Relaxed structures from a DFT study of Cl on O's site in amorphous In-Zn oxide (In:Zn = 1:1)

They can include metastable forms and reference structures, such as a clean host or a free molecule. Learned potentials proposed many of the starting structures, and made any amorphous part.

A periodic cell (ClIn36O89Zn36, charge +1), relaxed in r2SCAN:
162
Lattice="12.7732 0 0 0 12.7732 0 0 0 12.7732" pbc="T T T"
O 10.893 9.632 0.098
O 5.026 8.768 0.229
O 1.976 0.336 0.345
O 7.136 0.893 0.335
O 8.903 5.2 0.319
Zn 3.491 11.875 0.277
Zn 9.808 6.933 0.351
Zn 6.562 11.812 0.434
Zn 1.823 9.509 0.549
O 0.897 7.857 0.597
In 0.116 12.035 0.665
O 4.098 3.027 0.794
O 3 5.844 0.963
O 8.234 8.015 1.057
Zn 8.994 0.984 1.184
Zn 5.795 2 1.179
Zn 0.056 2.471 1.198
O 6.077 5.676 1.187
In 9.16 9.947 1.164
Zn 12.032 8.707 1.404
O 11.584 3.913 1.514
O 4.554 0.388 1.592
O 3.103 10.464 1.589
O 12.117 0.778 1.803
O 9.075 2.819 1.842
O 0.377 10.366 1.847
O 9.142 11.975 1.76
Zn 7.749 4.473 1.908
O 10.974 7.133 1.906
In 2.812 1.471 1.978
O 1.634 3.179 2.113
Zn 4.77 4.528 2.109
Zn 1.982 7.018 2.084
In 4.864 9.572 2.232
Zn 6.919 7.097 2.294
O 6.47 10.95 2.259
Zn 11.938 5.536 2.49
O 6.352 3.232 2.673
O 5.468 7.943 3.249
Zn 5.156 12.301 3.177
O 0.813 6.009 3.322
In 10.338 3.122 3.435
O 8.123 5.98 3.395
O 9.351 9.516 3.356
In 1.951 10.608 3.421
In 8.188 11.476 3.509
O 1.788 0.196 3.623
O 3.824 5.208 3.625
O 2.28 8.392 3.557
In 9.854 7.289 3.696
In 12.434 0.218 3.846
In 1.986 4.345 3.815
O 4.041 10.905 3.936
O 10.82 5.025 4.111
O 6.597 0.318 4.162
Cl 3.876 2.162 4.227
O 11.697 8.26 4.327
O 10.595 12.151 4.263
O 11.761 2.091 4.509
In 6.712 2.383 4.558
In 4.088 7.075 4.561
O 0.263 10.968 4.729
In 10.965 10.144 4.764
O 8.87 2.239 4.91
In 0.752 7.53 4.942
Zn 7.707 5.928 5.352
O 8.418 11.54 5.533
Zn 9.692 0.408 5.627
In 2.407 0.786 5.702
O 1.363 3.678 5.65
O 5.824 6.361 5.705
O 2.446 6.579 5.814
O 9.451 6.804 5.752
Zn 4.24 10.531 5.776
Zn 10.903 5.471 6.013
Zn 6.649 12.3 5.977
O 5.595 3.078 6.145
O 4.203 8.622 6.201
In 12.447 2.726 6.399
Zn 8.914 3.321 6.481
O 6.01 10.583 6.492
O 2.711 11.6 6.484
O 0.517 0.847 6.595
O 12.54 6.262 6.645
Zn 0.831 10.898 6.587
O 0.903 8.906 6.756
O 10.26 9.718 6.763
Zn 5.903 7.968 6.871
Zn 8.196 10.128 6.851
O 7.166 1.068 6.997
O 7.766 4.719 6.963
In 1.591 5.2 7.146
O 10.727 3.679 7.156
In 5.395 4.895 7.163
Zn 9.568 7.872 7.336
O 10.268 0.204 7.475
O 3.367 1.475 7.48
O 7.649 8.329 7.604
In 2.781 8.476 7.651
In 5.438 1.775 7.913
Zn 10.795 11.108 8.038
O 3.395 4.613 8.085
In 12.588 7.789 8.175
O 12.745 11.267 8.287
O 0.757 3.513 8.379
Zn 5.855 10.649 8.413
Zn 3.109 12.197 8.353
Zn 0.196 0.485 8.502
In 8.46 0.457 8.462
O 5.253 6.773 8.505
O 7.823 11.205 8.468
O 4.992 12.377 8.62
Zn 2.639 2.817 8.663
O 1.776 6.892 8.654
O 10.69 7.433 8.85
O 5.815 3.702 8.896
Zn 7.723 4.203 8.913
Zn 10.51 2.935 9.038
O 2.971 10.025 9.063
O 8.659 2.489 9.246
In 7.077 7.532 9.557
O 1.79 0.026 9.675
O 11.819 1.584 9.664
In 3.551 6.061 9.665
O 8.284 5.717 9.928
O 5.965 9.477 9.927
O 10.396 10.803 9.963
In 1.055 10.772 10.1
O 6.075 1.437 10.175
Zn 10.183 6.006 10.211
O 0.124 8.776 10.162
In 0.133 3.6 10.397
In 8.241 10.594 10.399
Zn 5.204 12.607 10.497
O 8.686 12.751 10.528
O 3.122 2.516 10.552
O 10.889 4.156 10.649
O 8.659 8.552 10.65
In 10.793 8.888 10.839
In 10.782 0.116 10.852
In 5.101 3.21 10.877
In 4.128 9.545 11.009
O 1.322 5.223 11.06
O 3.154 7.604 11.115
Zn 1.917 1.126 11.295
In 7.888 1.785 11.29
O 4.172 5 11.348
In 0.929 7.21 11.383
O 6.353 6.962 11.455
O 12.506 11.975 11.462
O 11.165 6.948 11.64
O 2.315 10.464 11.749
Zn 7.395 5.386 11.842
O 6.906 3.517 11.901
O 4.979 11.47 11.905
O 0.852 2.692 12.144
O 9.923 1.643 12.21
Zn 6.999 8.593 12.375
O 7.717 10.463 12.415
In 2.513 4.122 12.567
In 10.219 3.653 12.747
In 4.612 6.685 12.67

A periodic cell (ClIn36O89Zn36, charge +1), relaxed in HSE06:
162
Lattice="12.7732 0 0 0 12.7732 0 0 0 12.7732" pbc="T T T"
O 10.867 9.638 0.087
O 5.014 8.762 0.235
O 7.116 0.901 0.318
O 8.881 5.174 0.335
Zn 3.499 11.905 0.32
O 1.988 0.369 0.356
Zn 9.75 6.933 0.383
Zn 6.576 11.808 0.442
O 0.907 7.876 0.554
Zn 1.807 9.547 0.582
In 0.146 12.073 0.681
O 4.06 3.041 0.801
O 2.983 5.88 0.86
O 8.201 8.047 1.068
Zn 8.963 0.987 1.186
Zn 5.766 1.993 1.179
Zn 0.085 2.517 1.215
O 6.064 5.682 1.196
In 9.158 9.952 1.161
Zn 12.023 8.686 1.33
O 11.564 3.909 1.503
O 4.525 0.417 1.633
O 3.108 10.482 1.608
O 12.145 0.798 1.811
O 0.374 10.388 1.835
O 9.08 11.969 1.771
O 9.078 2.808 1.871
Zn 7.744 4.473 1.921
O 10.948 7.147 1.925
In 2.796 1.5 2.017
Zn 4.766 4.507 2.091
Zn 1.966 6.991 2.051
O 1.603 3.148 2.244
In 4.843 9.56 2.235
Zn 6.899 7.102 2.307
O 6.433 10.941 2.26
Zn 11.895 5.531 2.49
O 6.348 3.216 2.672
Zn 5.121 12.284 3.196
O 0.784 6.016 3.28
O 5.444 7.955 3.269
In 10.339 3.094 3.449
O 8.129 6.007 3.396
O 9.348 9.514 3.353
In 1.938 10.599 3.429
O 2.254 8.397 3.536
In 8.147 11.437 3.505
O 3.799 5.23 3.555
O 1.78 0.177 3.652
In 9.846 7.316 3.707
In 12.435 0.209 3.839
In 1.973 4.402 3.869
O 4.02 10.878 3.952
O 10.817 4.981 4.123
O 6.576 0.291 4.169
Cl 3.859 2.147 4.271
O 10.614 12.126 4.254
O 11.681 8.249 4.38
O 11.714 2.038 4.544
In 6.714 2.346 4.534
In 4.079 7.05 4.556
O 0.263 10.95 4.736
In 10.962 10.139 4.767
O 8.849 2.221 4.907
In 0.753 7.527 4.915
Zn 7.718 5.934 5.351
O 8.411 11.516 5.509
Zn 9.698 0.382 5.607
In 2.405 0.762 5.719
O 1.33 3.683 5.667
O 5.812 6.342 5.691
O 2.395 6.444 5.659
O 9.464 6.803 5.752
Zn 4.234 10.482 5.78
Zn 10.924 5.477 6.007
Zn 6.651 12.272 5.98
O 5.627 3.042 6.124
O 4.149 8.567 6.247
In 12.442 2.715 6.393
Zn 8.934 3.299 6.477
O 5.995 10.557 6.507
O 2.713 11.587 6.504
O 0.538 0.866 6.626
Zn 0.827 10.889 6.592
O 12.556 6.258 6.669
O 0.914 8.888 6.765
O 10.256 9.734 6.762
O 7.77 4.697 6.935
Zn 5.891 7.933 6.879
Zn 8.192 10.126 6.861
O 7.157 1.024 7.019
In 5.426 4.854 7.12
In 1.601 5.204 7.14
O 10.741 3.661 7.157
Zn 9.581 7.885 7.333
O 10.256 0.19 7.463
O 3.374 1.477 7.488
O 7.649 8.323 7.595
In 2.762 8.585 7.721
In 5.44 1.749 7.893
O 3.42 4.629 8.042
Zn 10.808 11.108 8.05
In 12.613 7.765 8.182
O 12.761 11.267 8.306
O 0.772 3.539 8.414
Zn 5.87 10.661 8.431
Zn 3.102 12.204 8.373
Zn 0.209 0.491 8.524
In 8.473 0.454 8.46
O 5.337 6.722 8.495
O 7.831 11.206 8.486
O 1.845 6.916 8.618
O 4.985 12.377 8.636
Zn 2.648 2.839 8.656
O 10.717 7.438 8.843
O 5.818 3.669 8.85
Zn 7.726 4.198 8.888
Zn 10.523 2.928 9.051
O 2.953 10.089 9.108
O 8.667 2.485 9.23
In 3.636 6.073 9.6
In 7.093 7.545 9.555
O 1.789 0.04 9.71
O 11.817 1.575 9.681
O 8.274 5.714 9.904
O 5.925 9.458 9.923
O 10.426 10.793 9.979
In 1.036 10.797 10.135
O 6.089 1.433 10.172
Zn 10.167 6.008 10.211
O 0.151 8.752 10.17
In 0.135 3.659 10.41
In 8.294 10.61 10.4
Zn 5.209 12.616 10.505
O 8.719 12.761 10.518
O 3.145 2.554 10.56
O 8.655 8.578 10.613
O 10.896 4.153 10.659
In 5.13 3.219 10.821
In 10.797 8.864 10.84
In 10.794 0.132 10.868
O 1.33 5.268 11.038
O 3.232 7.616 11.045
In 4.14 9.579 11.043
Zn 1.927 1.169 11.306
In 7.888 1.78 11.279
O 4.216 5.017 11.29
In 1.107 7.266 11.352
O 6.382 6.972 11.456
O 12.492 11.978 11.497
O 11.033 6.959 11.664
Zn 7.418 5.381 11.812
O 2.306 10.446 11.756
O 6.91 3.516 11.853
O 4.968 11.492 11.924
O 0.88 2.751 12.143
O 9.901 1.654 12.214
Zn 6.995 8.616 12.363
O 7.729 10.476 12.397
In 2.563 4.146 12.477
In 4.65 6.68 12.651
In 10.205 3.651 12.758

A periodic cell (ClIn36O89Zn36, charge -1), relaxed in r2SCAN:
162
Lattice="12.7732 0 0 0 12.7732 0 0 0 12.7732" pbc="T T T"
Zn 3.394 11.818 0.041
O 10.846 9.554 0.119
O 8.924 5.132 0.306
O 5.021 8.715 0.258
Zn 6.538 11.841 0.328
O 2 0.341 0.354
O 7.15 0.918 0.358
Zn 9.764 6.92 0.358
O 0.857 7.876 0.63
Zn 1.778 9.529 0.591
In 0.169 12.107 0.686
Zn 6.047 2.418 0.903
O 4.217 3.147 0.965
O 2.973 5.913 1.009
O 8.209 8.008 1.075
Zn 9.052 0.994 1.178
O 6.095 5.687 1.218
In 9.144 9.949 1.177
Zn 0.158 2.421 1.293
Zn 11.997 8.713 1.458
O 11.658 3.895 1.577
O 3.076 10.535 1.556
O 12.063 0.78 1.837
O 9.12 11.982 1.774
In 3.214 1.397 1.882
O 9.117 2.822 1.851
O 10.934 7.113 1.918
O 0.346 10.395 1.854
Zn 7.879 4.537 1.998
O 1.803 3.075 2.082
Zn 1.967 7.08 2.128
In 4.819 9.624 2.208
O 6.333 11.096 2.18
Zn 4.856 4.582 2.273
Zn 6.875 7.14 2.313
Zn 11.923 5.547 2.533
O 6.447 3.32 2.716
Zn 4.975 12.497 2.928
O 0.812 6.03 3.342
O 5.452 8.025 3.278
O 8.087 6.025 3.428
O 9.264 9.534 3.355
In 1.927 10.674 3.428
In 10.349 3.104 3.46
In 8.042 11.516 3.456
O 2.241 8.461 3.574
O 1.735 0.126 3.693
In 1.989 4.311 3.74
O 3.79 5.298 3.673
In 9.818 7.306 3.708
In 12.395 0.211 3.882
O 4.042 10.978 3.904
O 6.457 0.316 4.104
O 10.763 5.04 4.115
O 11.642 8.323 4.27
O 10.539 12.216 4.329
Cl 3.753 2.319 4.38
O 11.821 2.131 4.486
In 6.701 2.357 4.553
In 4.08 7.143 4.601
O 0.176 10.937 4.748
In 10.857 10.189 4.77
O 8.857 2.25 4.927
In 0.685 7.598 4.938
Zn 7.683 5.945 5.411
O 8.334 11.495 5.472
O 1.263 3.828 5.579
Zn 9.557 0.385 5.707
In 2.397 0.67 5.666
O 5.802 6.361 5.732
Zn 4.263 10.525 5.722
O 9.421 6.821 5.769
O 2.411 6.755 5.874
Zn 6.569 12.281 5.912
Zn 10.852 5.452 6.029
O 5.664 3.084 6.176
O 4.233 8.643 6.236
In 12.443 2.76 6.385
Zn 8.851 3.298 6.537
O 5.985 10.597 6.549
O 2.671 11.501 6.481
O 0.534 0.884 6.617
O 12.463 6.347 6.598
Zn 0.754 10.886 6.595
O 0.826 8.919 6.791
O 10.187 9.736 6.772
O 7.191 1.032 6.899
Zn 8.119 10.145 6.878
O 7.739 4.736 7.045
Zn 5.871 7.924 6.968
O 10.683 3.691 7.128
In 1.517 5.286 7.081
In 5.384 4.879 7.204
O 3.384 1.416 7.385
Zn 9.541 7.887 7.36
O 10.118 0.196 7.549
O 7.626 8.308 7.647
In 2.731 8.43 7.61
In 5.444 1.686 7.859
O 3.353 4.663 7.957
Zn 10.733 11.145 8.053
O 0.638 3.607 8.225
In 12.543 7.786 8.209
Zn 2.547 2.839 8.3
O 12.699 11.29 8.3
Zn 3.076 12.043 8.362
Zn 0.291 0.488 8.518
Zn 5.827 10.666 8.487
O 7.788 11.197 8.523
In 8.299 0.497 8.579
O 5.237 6.674 8.565
O 1.715 6.873 8.666
O 4.914 12.351 8.657
O 5.723 3.59 8.945
O 10.647 7.392 8.876
Zn 7.658 4.135 8.975
Zn 10.633 2.976 9.055
O 2.919 9.955 9.057
O 8.778 2.549 9.278
In 7.063 7.46 9.594
O 11.914 1.581 9.665
In 3.418 5.909 9.724
O 1.825 12.734 9.702
O 6.511 1.198 9.839
O 5.932 9.376 9.903
O 8.276 5.633 10
O 10.406 10.705 9.95
In 1.01 10.755 10.112
O 2.583 2.875 10.206
Zn 10.2 5.913 10.228
O 0.097 8.755 10.19
In 0.411 3.524 10.372
In 8.286 10.581 10.422
Zn 5.181 12.734 10.553
O 8.812 12.708 10.612
O 11.09 4.148 10.658
O 8.613 8.516 10.694
In 10.857 0.137 10.834
In 4.889 3.03 10.828
In 10.761 8.826 10.859
In 4.129 9.476 10.989
O 1.394 5.286 11.08
O 3.169 7.549 11.118
Zn 2.261 1.195 11.245
In 7.95 1.78 11.287
O 4.154 4.892 11.413
In 0.933 7.228 11.42
O 6.355 6.896 11.495
O 12.463 11.863 11.511
O 4.227 1.252 11.635
O 11.123 6.901 11.665
O 2.301 10.389 11.733
O 6.751 3.401 11.923
Zn 7.342 5.28 11.895
O 5.002 11.352 11.887
O 9.966 1.686 12.216
O 0.898 2.756 12.272
Zn 6.987 8.571 12.371
O 7.715 10.451 12.426
In 10.385 3.678 12.727
In 2.485 4.144 12.75
In 4.607 6.638 12.678

A periodic cell (ClIn36O89Zn36, charge -1), relaxed in HSE06:
162
Lattice="12.7732 0 0 0 12.7732 0 0 0 12.7732" pbc="T T T"
O 10.818 9.567 0.111
Zn 3.389 11.803 0.052
O 2.018 0.345 0.348
O 7.146 0.929 0.334
O 8.89 5.103 0.324
O 5.014 8.721 0.256
Zn 6.537 11.844 0.335
Zn 9.681 6.922 0.403
O 0.871 7.879 0.591
Zn 1.764 9.551 0.619
In 0.201 12.123 0.7
Zn 6.038 2.439 0.866
O 4.203 3.186 0.916
O 2.98 5.952 0.965
O 8.167 8.051 1.091
Zn 9.017 1.014 1.192
O 6.08 5.701 1.23
In 9.139 9.967 1.18
Zn 0.171 2.443 1.28
Zn 11.987 8.684 1.375
O 11.654 3.897 1.553
O 3.078 10.539 1.574
O 12.105 0.784 1.847
In 3.241 1.442 1.84
O 0.344 10.405 1.841
O 9.075 11.989 1.793
O 9.114 2.818 1.909
O 10.908 7.122 1.938
Zn 7.875 4.532 2.02
O 1.815 3.09 2.08
Zn 1.948 7.067 2.121
In 4.808 9.618 2.207
O 6.305 11.09 2.181
Zn 4.838 4.589 2.264
Zn 6.855 7.148 2.328
Zn 11.89 5.542 2.538
O 6.424 3.312 2.703
Zn 4.93 12.492 2.95
O 0.795 6.024 3.331
O 5.415 8.029 3.289
O 8.089 6.046 3.43
O 9.266 9.537 3.351
In 1.914 10.665 3.441
In 10.35 3.081 3.491
In 7.999 11.491 3.451
O 2.201 8.464 3.57
O 1.719 0.088 3.748
In 1.973 4.314 3.737
O 3.756 5.314 3.651
In 9.809 7.325 3.724
In 12.403 0.206 3.887
O 4.026 10.954 3.917
O 6.437 0.307 4.103
O 10.757 5.009 4.122
O 11.615 8.301 4.334
O 10.57 12.2 4.335
Cl 3.706 2.316 4.394
O 11.816 2.111 4.508
In 6.703 2.337 4.518
In 4.071 7.131 4.616
In 10.855 10.184 4.772
O 0.172 10.899 4.76
O 8.839 2.232 4.929
In 0.673 7.594 4.935
Zn 7.693 5.939 5.415
O 8.331 11.485 5.444
O 1.24 3.867 5.57
Zn 9.565 0.356 5.699
In 2.401 0.649 5.691
O 5.793 6.332 5.72
Zn 4.27 10.501 5.732
O 9.426 6.81 5.775
O 2.394 6.769 5.857
Zn 6.586 12.287 5.912
Zn 10.868 5.454 6.027
O 5.675 3.027 6.146
O 4.233 8.62 6.275
In 12.463 2.771 6.386
O 2.672 11.487 6.5
O 0.559 0.917 6.645
Zn 8.861 3.248 6.559
O 12.48 6.337 6.623
O 5.989 10.611 6.557
Zn 0.754 10.866 6.602
O 0.807 8.898 6.819
O 10.168 9.753 6.764
O 7.201 1.014 6.928
Zn 8.109 10.153 6.887
O 7.725 4.691 7.02
Zn 5.875 7.877 6.978
O 10.697 3.676 7.118
In 1.539 5.298 7.075
In 5.412 4.816 7.153
O 3.4 1.422 7.384
Zn 9.553 7.905 7.354
O 10.116 0.178 7.544
O 7.629 8.301 7.642
In 2.707 8.469 7.613
In 5.45 1.646 7.86
O 3.386 4.677 7.911
Zn 10.742 11.134 8.071
O 0.655 3.639 8.227
In 12.563 7.747 8.237
Zn 2.562 2.858 8.288
O 12.71 11.292 8.31
Zn 3.07 12.014 8.388
Zn 0.301 0.487 8.531
Zn 5.851 10.678 8.501
In 8.323 0.487 8.586
O 5.321 6.603 8.55
O 7.803 11.191 8.558
O 1.773 6.874 8.676
O 4.904 12.348 8.671
O 5.706 3.538 8.924
O 10.663 7.382 8.869
Zn 7.64 4.122 8.964
Zn 10.643 2.989 9.055
O 2.875 9.962 9.071
O 8.787 2.552 9.261
In 3.552 5.939 9.645
In 7.075 7.476 9.596
O 11.933 1.606 9.67
O 1.82 12.725 9.725
O 6.565 1.146 9.829
O 5.862 9.328 9.858
O 8.251 5.625 9.979
O 10.449 10.648 9.955
In 0.982 10.76 10.13
O 2.587 2.908 10.192
Zn 10.17 5.906 10.223
O 0.112 8.719 10.211
In 0.428 3.567 10.37
In 8.375 10.612 10.439
O 8.897 12.727 10.605
Zn 5.185 12.752 10.559
O 11.098 4.151 10.658
O 8.582 8.546 10.683
In 4.863 3.057 10.816
In 10.9 0.228 10.885
In 10.755 8.784 10.868
In 4.13 9.502 10.989
O 3.247 7.548 11.062
Zn 2.261 1.223 11.238
O 1.333 5.302 11.162
In 7.95 1.777 11.272
O 4.15 4.925 11.367
In 1.126 7.284 11.382
O 6.369 6.9 11.494
O 12.452 11.889 11.538
O 4.235 1.284 11.61
O 10.952 6.894 11.697
O 2.286 10.358 11.732
O 6.739 3.395 11.879
Zn 7.348 5.272 11.867
O 4.994 11.361 11.885
O 9.947 1.734 12.23
O 0.926 2.755 12.252
Zn 6.987 8.6 12.348
O 7.732 10.482 12.412
In 10.388 3.716 12.718
In 2.472 4.188 12.724
In 4.638 6.643 12.67

A periodic cell (In36O90Zn36), relaxed in r2SCAN:
162
Lattice="12.7732 0 0 0 12.7732 0 0 0 12.7732" pbc="T T T"
O 9.1 5.098 0.029
O 10.902 9.523 0.056
O 5.11 8.7 0.232
O 1.899 0.4 0.321
O 7.052 0.874 0.278
Zn 3.48 11.913 0.274
Zn 9.852 6.837 0.386
Zn 6.576 11.772 0.432
Zn 1.801 9.514 0.484
O 0.88 7.857 0.594
In 0.1 12.086 0.71
Zn 5.389 1.779 0.869
O 3.713 3.047 0.904
O 3.002 5.829 0.954
O 8.252 7.919 1.03
In 9.185 9.856 1.1
Zn 8.918 0.988 1.164
O 6.073 5.515 1.169
Zn 7.365 3.949 1.301
Zn 12.023 8.671 1.42
O 3.121 10.409 1.542
Zn 12.715 2.559 1.559
O 9.203 11.947 1.637
O 4.342 0.342 1.727
O 8.806 2.764 1.826
O 11.288 3.833 1.831
O 0.378 10.342 1.824
O 12.259 0.738 2.032
In 2.636 1.498 2.03
Zn 4.604 4.458 2.029
Zn 1.948 6.99 2.045
O 10.972 7.103 1.959
In 4.936 9.578 2.193
Zn 6.937 6.903 2.284
O 6.444 11.143 2.395
O 5.971 2.962 2.512
O 1.467 3.07 2.614
Zn 11.863 5.466 2.633
O 5.449 7.871 3.143
O 0.771 6.009 3.289
O 9.406 9.511 3.312
Zn 5 12.289 3.31
In 1.958 10.471 3.376
In 8.405 11.41 3.44
In 9.95 3.235 3.489
O 8.108 6.119 3.569
O 2.248 8.313 3.554
O 3.933 5.111 3.673
O 1.926 0.381 3.795
In 9.849 7.238 3.799
O 4.004 10.708 3.916
In 2.029 4.491 4.01
In 12.472 0.277 4.092
O 10.731 5.034 4.244
O 10.565 12.08 4.315
O 11.68 8.232 4.397
In 6.217 2.52 4.508
In 4.104 7.051 4.514
O 11.246 1.946 4.685
O 8.404 2.321 4.74
O 0.318 10.986 4.686
O 5.08 0.686 4.838
In 11.032 10.122 4.76
In 0.745 7.482 4.946
O 8.091 11.918 5.352
Zn 7.675 5.948 5.452
Zn 9.657 0.54 5.572
O 2.389 6.304 5.608
In 2.617 0.841 5.714
O 1.348 3.547 5.688
O 5.767 6.396 5.741
Zn 4.222 10.509 5.777
O 9.421 6.832 5.908
Zn 6.364 12.525 5.984
O 5.116 3.173 6.112
Zn 10.766 5.426 6.17
O 4.122 8.584 6.177
In 12.328 2.705 6.349
O 0.513 0.815 6.443
Zn 8.616 3.078 6.494
O 5.974 10.68 6.53
O 2.741 11.605 6.503
O 12.479 6.267 6.643
Zn 0.878 10.922 6.572
O 0.95 8.905 6.71
O 10.036 9.899 6.667
Zn 8.044 10.374 6.747
O 7.551 4.61 6.918
Zn 5.849 7.999 6.872
O 7.141 1.315 6.968
O 10.505 3.605 7.061
In 1.487 5.175 7.147
In 5.243 4.955 7.203
Zn 9.476 8.056 7.365
O 10.059 0.294 7.467
O 3.278 1.498 7.563
O 7.554 8.449 7.607
In 2.818 8.533 7.74
In 5.35 1.828 7.896
Zn 10.693 11.245 7.991
O 3.265 4.602 8.144
In 12.589 7.825 8.137
O 0.524 3.533 8.237
O 12.684 11.275 8.227
Zn 0.238 0.486 8.416
Zn 3.116 12.098 8.394
O 5.102 6.807 8.518
Zn 5.819 10.735 8.475
O 7.769 11.304 8.48
In 8.262 0.589 8.574
Zn 2.427 2.841 8.59
O 1.757 6.931 8.553
O 4.955 12.455 8.683
O 10.674 7.554 8.825
Zn 10.572 2.934 8.944
O 5.739 3.718 8.924
Zn 7.699 4.193 8.852
O 2.971 10.066 9.102
O 8.733 2.595 9.323
In 6.995 7.567 9.514
O 11.847 1.542 9.616
In 3.368 6.019 9.745
O 1.778 12.759 9.651
O 8.299 5.772 9.763
O 6.465 1.367 9.911
O 5.948 9.486 9.926
O 10.37 10.782 9.895
Zn 10.214 6.005 10.119
O 0.119 8.809 10.127
In 0.995 10.799 10.118
In 0.204 3.516 10.381
In 8.229 10.624 10.393
O 2.191 2.806 10.536
O 10.986 4.209 10.467
Zn 5.273 0 10.611
O 8.61 8.561 10.635
O 8.754 12.746 10.601
In 10.813 0.126 10.831
In 10.756 8.885 10.77
In 5.146 3.123 10.869
O 1.366 5.354 10.875
In 4.152 9.56 11.075
Zn 2.369 1.009 11.24
O 3.186 7.615 11.153
In 7.998 1.833 11.339
O 4.138 4.872 11.344
O 6.379 6.868 11.416
In 0.727 7.206 11.405
O 12.425 11.868 11.528
O 4.3 1.382 11.6
Zn 7.576 5.375 11.639
O 11.229 6.939 11.579
O 2.311 10.515 11.736
O 5.013 11.417 11.942
O 6.914 3.53 11.983
O 10.012 1.69 12.238
Zn 7.052 8.508 12.336
O 7.716 10.412 12.432
O 0.228 3.339 12.528
In 2.345 4.171 12.476
In 10.624 3.69 12.606
In 4.64 6.618 12.631
